Relaxed structures: Fm-3m Cu(111) on Cmc21 Al4CO4(110)

8 cells of Cu(111) on 1 of Al4CO4(110), with [10-1] along [1-10]; the film is strained by +3.8% and +1.6% in the plane and −1.7% along its normal. The learned potential PET-MAD placed the film on the substrate, for up to three pairs of terminations. DFT then relaxed up to 6 Å on each side of the interface, with the rest of the substrate held and the rest of the film rigid, and the same atoms of each slab alone.

The interface (32 Al, 8 C, 48 Cu and 32 O atoms), relaxed in r2SCAN+rVV10:
120
Lattice="5.126 0 0 0 9.0732 0 0 0 44.8" pbc="T T F"
O 0.474 2.805 6.948
Al 4.39 1.924 7.772
Al 1.533 3.632 7.972
O 4.766 0.342 8.236
C 3.118 2.967 8.76
O 0.58 4.894 8.803
O 3.067 6.008 8.903
Al 1.474 6.336 9.349
Al 3.996 4.625 9.377
Al 4.904 9.049 9.911
Al 2.468 1.869 10.201
O 3.256 0.305 10.586
O 0.736 1.397 10.608
C 0.732 7.489 10.616
O 4.222 4.814 11.17
Al 2.175 8.342 11.586
O 2.462 2.725 11.776
Al 4.776 6.43 11.759
Al 0.98 1.893 12.358
O 3.298 7.243 12.352
Al 3.605 3.798 12.543
O 1.604 0.299 12.969
C 5.036 2.943 13.52
O 5.043 5.942 13.524
O 2.533 4.835 13.595
Al 3.314 6.432 13.94
Al 0.853 4.527 14.156
Al 1.713 9.064 14.736
Al 4.379 1.895 14.952
O 0.034 0.299 15.297
O 2.65 1.405 15.368
C 2.657 7.48 15.372
O 0.963 4.835 15.924
Al 4.091 8.337 16.34
O 4.395 2.708 16.545
Al 1.576 6.432 16.518
Al 2.912 1.895 17.126
O 0.093 7.245 17.1
Al 0.397 3.8 17.305
O 3.525 0.299 17.721
C 1.831 2.943 18.272
O 4.454 4.835 18.347
O 1.838 5.942 18.277
Al 0.11 6.432 18.693
Al 2.775 4.527 18.909
Al 3.635 9.064 19.489
Al 1.174 1.895 19.704
O 1.955 0.299 20.05
O 4.572 1.405 20.12
C 4.578 7.48 20.125
O 2.905 4.833 20.677
Al 0.888 8.331 21.094
O 1.184 2.71 21.299
Al 3.53 6.421 21.294
Al 4.824 1.901 21.872
O 2.047 7.259 21.852
Al 2.31 3.817 22.048
O 0.25 0.291 22.448
C 3.731 2.944 23.034
O 1.233 4.85 23.052
O 3.758 5.901 23.071
Al 2.03 6.422 23.428
Al 4.729 4.46 23.73
Al 0.386 0.121 24.233
Al 2.945 1.83 24.313
O 1.337 1.503 24.74
O 3.831 0.39 24.845
C 1.266 7.553 24.765
O 5.036 4.683 25.455
Al 2.737 8.318 25.714
Al 0.182 6.366 25.775
O 3.734 6.97 26.119
Cu 0.172 4.563 27.705
Cu 1.449 2.346 27.851
Cu 3.988 2.349 27.908
Cu 2.7 4.591 27.891
Cu 0.174 0.161 27.963
Cu 2.689 0.176 28.038
Cu 1.438 6.963 27.963
Cu 3.987 6.964 28.026
Cu 0.16 3.181 29.839
Cu 1.418 5.413 29.841
Cu 2.717 3.154 29.879
Cu 4.009 5.398 29.867
Cu 1.417 0.932 29.961
Cu 4.015 0.907 29.954
Cu 0.152 7.708 29.953
Cu 2.717 7.698 29.979
Cu 0.156 1.719 31.937
Cu 2.719 1.7 31.924
Cu 1.435 3.958 31.894
Cu 4.005 3.952 31.9
Cu 0.159 6.205 31.915
Cu 2.714 6.195 31.911
Cu 1.434 8.496 31.94
Cu 4.003 8.496 31.95
Cu 0.154 0.208 33.926
Cu 2.718 0.208 33.926
Cu 1.436 2.476 33.926
Cu 3.999 2.476 33.926
Cu 0.154 4.745 33.926
Cu 2.718 4.745 33.926
Cu 1.436 7.013 33.926
Cu 3.999 7.013 33.926
Cu 1.433 0.982 35.925
Cu 3.996 0.982 35.925
Cu 0.151 3.25 35.925
Cu 2.714 3.25 35.925
Cu 1.433 5.518 35.925
Cu 3.996 5.518 35.925
Cu 0.151 7.786 35.925
Cu 2.714 7.786 35.925
Cu 0.152 1.757 37.911
Cu 2.715 1.757 37.911
Cu 1.434 4.025 37.911
Cu 3.997 4.025 37.911
Cu 0.152 6.294 37.911
Cu 2.715 6.294 37.911
Cu 1.434 8.562 37.911
Cu 3.997 8.562 37.911

The slab of Cmc21 Al4CO4(110) alone (32 Al, 8 C and 32 O atoms), relaxed in r2SCAN+rVV10:
72
Lattice="5.126 0 0 0 9.0732 0 0 0 33.6" pbc="T T F"
O 0.474 2.805 6.928
Al 4.39 1.924 7.751
Al 1.533 3.632 7.952
O 4.766 0.342 8.215
C 3.118 2.967 8.739
O 0.58 4.894 8.783
O 3.067 6.008 8.882
Al 1.474 6.336 9.329
Al 3.996 4.625 9.356
Al 4.904 9.049 9.891
Al 2.468 1.869 10.18
O 3.256 0.305 10.566
O 0.736 1.397 10.588
C 0.732 7.489 10.595
O 4.222 4.814 11.149
Al 2.175 8.342 11.565
Al 4.776 6.43 11.738
O 2.462 2.725 11.755
Al 0.98 1.893 12.338
O 3.298 7.243 12.331
Al 3.605 3.798 12.522
O 1.604 0.299 12.948
C 5.036 2.943 13.499
O 5.043 5.942 13.504
O 2.533 4.835 13.574
Al 3.314 6.432 13.92
Al 0.853 4.527 14.136
Al 1.713 9.064 14.716
Al 4.379 1.895 14.931
O 0.034 0.299 15.277
O 2.65 1.405 15.347
C 2.657 7.48 15.352
O 0.963 4.835 15.903
Al 4.091 8.337 16.319
O 4.395 2.708 16.524
Al 1.576 6.432 16.498
Al 2.912 1.895 17.106
O 0.093 7.245 17.08
Al 0.397 3.8 17.285
O 3.525 0.299 17.7
C 1.831 2.943 18.252
O 4.454 4.835 18.327
O 1.838 5.942 18.256
Al 0.11 6.432 18.672
Al 2.775 4.527 18.888
Al 3.635 9.064 19.468
Al 1.174 1.895 19.684
O 1.955 0.299 20.029
O 4.572 1.405 20.1
C 4.578 7.48 20.104
O 2.891 4.84 20.655
Al 0.88 8.339 21.075
O 1.202 2.699 21.279
Al 3.503 6.436 21.263
O 2.021 7.266 21.848
Al 4.847 1.897 21.862
Al 2.316 3.813 22.033
O 0.282 0.284 22.46
C 3.758 2.956 23.006
O 1.232 4.846 23.032
O 3.747 5.937 23.02
Al 2.012 6.411 23.417
Al 4.71 4.514 23.708
Al 0.507 0.101 24.252
Al 3.021 1.794 24.266
O 1.43 1.488 24.733
O 3.92 0.362 24.838
C 1.371 7.508 24.868
O 4.855 4.863 25.39
Al 2.962 8.16 25.648
Al 0.098 6.447 25.852
O 4.011 7.326 26.673

The strained slab of Fm-3m Cu(111) alone (48 Cu atoms), relaxed in r2SCAN+rVV10:
48
Lattice="5.126 0 0 0 9.0732 0 0 0 23.04" pbc="T T F"
Cu 0.18 0.125 6.529
Cu 2.742 0.126 6.529
Cu 1.46 2.394 6.529
Cu 4.024 2.394 6.529
Cu 0.18 4.662 6.529
Cu 2.743 4.662 6.529
Cu 1.461 6.931 6.529
Cu 4.024 6.931 6.529
Cu 1.46 0.902 8.509
Cu 4.024 0.901 8.509
Cu 0.178 3.171 8.509
Cu 2.741 3.17 8.509
Cu 1.462 5.439 8.509
Cu 4.024 5.439 8.509
Cu 0.18 7.707 8.51
Cu 2.743 7.707 8.509
Cu 0.179 1.688 10.518
Cu 2.742 1.689 10.518
Cu 1.46 3.957 10.518
Cu 4.022 3.957 10.518
Cu 0.178 6.224 10.518
Cu 2.742 6.225 10.518
Cu 1.46 8.493 10.518
Cu 4.024 8.493 10.518
Cu 0.179 0.206 12.521
Cu 2.742 0.206 12.521
Cu 1.46 2.474 12.521
Cu 4.023 2.474 12.521
Cu 0.179 4.742 12.521
Cu 2.742 4.742 12.521
Cu 1.46 7.011 12.521
Cu 4.023 7.011 12.521
Cu 1.457 0.979 14.52
Cu 4.02 0.979 14.52
Cu 0.175 3.247 14.52
Cu 2.738 3.247 14.52
Cu 1.457 5.516 14.52
Cu 4.02 5.516 14.52
Cu 0.175 7.784 14.52
Cu 2.738 7.784 14.52
Cu 0.176 1.755 16.506
Cu 2.739 1.755 16.506
Cu 1.458 4.023 16.506
Cu 4.021 4.023 16.506
Cu 0.176 6.291 16.506
Cu 2.739 6.291 16.506
Cu 1.458 8.559 16.506
Cu 4.021 8.559 16.506
